Relaxed structures: SrPdF6

One point defect at a time was put into SrPdF6: Pd vacancy; Sr interstitial; Pd interstitial. The perfect cell has 32 atoms. Its lattice was held, and the atoms relaxed.

SrPdF6 (R-3), relaxed in r2SCAN+rVV10:
{"group": "R-3", "cell": {"a": 5.188, "c": 14.958}, "sites": [["F", "18f", 0.0141, 0.6171, 0.0915], ["Pd", "3b", 0, 0, 0.5], ["Sr", "3a", 0, 0, 0]]}

SrPdF6 (R-3), relaxed in HSE06:
{"group": "R-3", "cell": {"a": 5.648, "c": 14.964}, "sites": [["F", "18f", 0.0208, 0.2834, 0.5736], ["Pd", "3b", 0, 0, 0.5], ["Sr", "3a", 0, 0, 0]]}

A neutral Pd vacancy in SrPdF6 (R-3), 32-atom cell, spin-polarized, relaxed in r2SCAN:
{"group": "R-3", "cell": {"a": 10.561, "c": 15.101}, "sites": [["F", "18f", 0.0086, 0.8386, 0.7756], ["F", "18f", 0.0094, 0.6436, 0.5803], ["F", "18f", 0.0134, 0.2072, 0.9129], ["F", "18f", 0.0532, 0.1371, 0.6063], ["Pd", "9d", 0, 0.5, 0.5], ["Sr", "3a", 0, 0, 0], ["Sr", "9e", 0, 0.5, 0]]}

A neutral Pd vacancy in SrPdF6 (R-3), 32-atom cell, spin-polarized, relaxed in PBEsol:
{"group": "R-3", "cell": {"a": 10.795, "c": 14.991}, "sites": [["F", "18f", 0.0006, 0.6379, 0.5795], ["F", "18f", 0.0099, 0.8287, 0.7721], ["F", "18f", 0.0203, 0.2001, 0.9116], ["F", "18f", 0.0361, 0.1306, 0.6075], ["Pd", "9d", 0, 0.5, 0.5], ["Sr", "3a", 0, 0, 0], ["Sr", "9e", 0, 0.5, 0]]}

A neutral Pd vacancy in SrPdF6 (R-3), 32-atom cell, spin-polarized, relaxed in r2SCAN+rVV10:
{"group": "R-3", "cell": {"a": 10.375, "c": 14.958}, "sites": [["F", "18f", 0.0084, 0.2106, 0.9138], ["F", "18f", 0.0102, 0.8467, 0.7753], ["F", "18f", 0.0172, 0.6493, 0.5809], ["F", "18f", 0.0566, 0.1399, 0.6033], ["Pd", "9d", 0, 0.5, 0.5], ["Sr", "3a", 0, 0, 0], ["Sr", "9e", 0, 0.5, 0]]}

A neutral Pd vacancy in SrPdF6 (R-3), 32-atom cell, spin-polarized, relaxed in HSE06:
{"group": "R-3", "cell": {"a": 11.296, "c": 14.964}, "sites": [["F", "18f", 0.0104, 0.808, 0.7704], ["F", "18f", 0.0171, 0.3787, 0.4208], ["F", "18f", 0.0257, 0.1224, 0.6077], ["F", "18f", 0.0347, 0.1937, 0.908], ["Pd", "9d", 0, 0.5, 0.5], ["Sr", "3a", 0, 0, 0], ["Sr", "9e", 0, 0.5, 0]]}

A neutral Sr interstitial in SrPdF6 (R-3), 32-atom cell, spin-polarized, relaxed in r2SCAN:
{"group": "R3", "cell": {"a": 10.561, "c": 15.101}, "sites": [["F", "9b", 0.0243, 0.44, 0.4171], ["F", "9b", 0.0337, 0.8089, 0.0886], ["F", "9b", 0.0396, 0.7027, 0.2538], ["F", "9b", 0.0784, 0.2069, 0.9175], ["F", "9b", 0.1581, 0.7269, 0.4526], ["F", "9b", 0.1596, 0.0038, 0.6014], ["F", "9b", 0.1648, 0.1217, 0.4069], ["F", "9b", 0.1653, 0.0501, 0.215], ["Pd", "3a", 0, 0, 0.5064], ["Pd", "9b", 0.1111, 0.7718, 0.8364], ["Sr", "3a", 0, 0, 0.0242], ["Sr", "3a", 0, 0, 0.7141], ["Sr", "9b", 0.0674, 0.4746, 0.0092]]}

A neutral Sr interstitial in SrPdF6 (R-3), 32-atom cell, spin-polarized, relaxed in PBEsol:
{"group": "R3", "cell": {"a": 10.795, "c": 14.991}, "sites": [["F", "9b", 0.0073, 0.6349, 0.9182], ["F", "9b", 0.0192, 0.8062, 0.0867], ["F", "9b", 0.0342, 0.4372, 0.4169], ["F", "9b", 0.075, 0.2002, 0.9157], ["F", "9b", 0.1525, 0.7179, 0.4483], ["F", "9b", 0.1549, 0.0095, 0.6023], ["F", "9b", 0.1621, 0.1139, 0.4113], ["F", "9b", 0.1734, 0.044, 0.2175], ["Pd", "3a", 0, 0, 0.5085], ["Pd", "9b", 0.1191, 0.7819, 0.8352], ["Sr", "3a", 0, 0, 0.0216], ["Sr", "3a", 0, 0, 0.7188], ["Sr", "9b", 0.0662, 0.4868, 0.0116]]}

A neutral Sr interstitial in SrPdF6 (R-3), 32-atom cell, spin-polarized, relaxed in r2SCAN+rVV10:
{"group": "R3", "cell": {"a": 10.375, "c": 14.958}, "sites": [["F", "9b", 0.0023, 0.1617, 0.5982], ["F", "9b", 0.0222, 0.4523, 0.4124], ["F", "9b", 0.0445, 0.7021, 0.2601], ["F", "9b", 0.0496, 0.8147, 0.0917], ["F", "9b", 0.0795, 0.2072, 0.9176], ["F", "9b", 0.1618, 0.1282, 0.4044], ["F", "9b", 0.1623, 0.0532, 0.2125], ["F", "9b", 0.1646, 0.7396, 0.4558], ["Pd", "3a", 0, 0, 0.5046], ["Pd", "9b", 0.1018, 0.7626, 0.8373], ["Sr", "3a", 0, 0, 0.029], ["Sr", "3a", 0, 0, 0.7131], ["Sr", "9b", 0.0599, 0.2653, 0.3412]]}

A neutral Pd interstitial in SrPdF6 (R-3), 32-atom cell, spin-polarized, relaxed in r2SCAN:
33
Lattice="5.2803 3.0486 -5.0337 5.2803 -3.0486 5.0337 0 -6.0972 -5.0337" pbc="T T T"
Pd 5.242 -0.207 -7.577
F 4.308 -1.652 -6.669
F 4.112 -4.669 -6.584
F 7.416 -3.557 -6.062
F 6.156 0.203 -5.867
Sr 5.569 -5.983 -5.054
Pd 1.714 -5.26 -4.629
Sr 8.084 -1.688 -4.61
F 9.593 -3.628 -4.207
F 3.452 0.298 -4.12
F 3.748 -2.996 -3.859
F 8.155 -6.27 -3.807
F 5.861 -1.48 -3.679
F 6.665 2.157 -3.639
F 6.146 -4.141 -3.358
F 3.863 -6.081 -3.246
F 1.708 -4.42 -2.907
Pd 2.896 -7.56 -2.514
Pd 5.08 -2.761 -2.507
F 8.841 -1.958 -2.204
F 7.217 0.091 -1.821
F 4.143 -1.361 -1.623
F 4.372 -8.074 -1.459
F 4.365 -4.079 -1.307
F 1.741 -0.105 -1.319
F 6.422 -2.486 -1.16
F 6.937 -6.713 -0.777
Sr 7.629 -4.471 -0.26
Sr 9.893 -1.022 -0.279
F 3.528 -2.467 1.033
F 6.124 -1.767 1.452
F 6.088 -4.801 1.56
Pd 7.744 -1.692 2.455

A neutral Pd interstitial in SrPdF6 (R-3), 32-atom cell, spin-polarized, relaxed in PBEsol (doubtful):
33
Lattice="5.3977 3.1164 -4.997 5.3977 -3.1164 4.997 0 -6.2327 -4.997" pbc="T T T"
F 6.735 -3.943 -8.63
F 4.398 -1.524 -6.587
F 4.17 -4.77 -6.497
F 7.629 -3.538 -6.044
F 6.188 0.359 -5.834
Sr 5.556 -6.162 -5.046
Pd 1.653 -5.333 -4.606
Sr 8.325 -1.737 -4.61
F 9.828 -3.651 -4.155
F 3.541 0.368 -4.133
F 3.813 -3.099 -3.736
F 6.096 -1.736 -3.714
F 8.44 -6.358 -3.648
F 6.173 -4.405 -3.441
F 3.804 -6.267 -3.341
F 1.473 -4.427 -2.89
Pd 2.894 -7.743 -2.49
Pd 10.719 -3.223 -2.51
Pd 5.28 -2.978 -2.517
F 9.18 -1.957 -2.21
F 7.371 0.114 -1.659
F 4.457 -1.527 -1.591
F 4.461 -8.269 -1.442
F 4.492 -4.234 -1.309
F 6.752 -2.86 -1.303
F 1.858 -0.031 -1.345
F 7.105 -6.815 -0.75
Sr 10.061 -0.922 -0.207
Sr 7.928 -4.639 -0.099
F 3.462 -2.605 1.039
F 6.34 -1.713 1.371
F 6.201 -4.89 1.55
Pd 7.936 -1.675 2.44
